Relaxed surfaces of Ag2MgSnSe4 (I-42m)

Miller indices refer to the conventional cell with roughly a = 6.0 Å, c = 12.5 Å. A slab's termination, or an adsorbate's site, needn't be the most stable one. Unless it was free, the lattice is the bulk crystal's, which may come from another functional.

A (001) slab with C added as an adsorbate (Ag4CMg2Se8Sn2), relaxed in RPBE with the first 11 atoms held:
17
Lattice="6.0845 0 0 0 6.0845 0 0 0 27.1306" pbc="T T F"
Ag 0 3.042 7.225
Se 1.694 1.254 7.573
Se 4.39 4.83 7.573
Sn 0 0 9.149
Mg 3.042 3.042 9.089
Se 4.649 1.577 10.669
Se 1.436 4.508 10.669
Ag 3.042 0 12.121
Ag 0 3.042 12.509
Se 1.606 1.466 13.962
Se 4.478 4.619 13.962
C 1.721 3.304 14.016
Mg 5.701 0.191 15.712
Sn 2.713 3.815 15.943
Se 4.622 2.227 17.097
Ag 2.768 0.653 17.479
Se 0.973 5.05 17.633
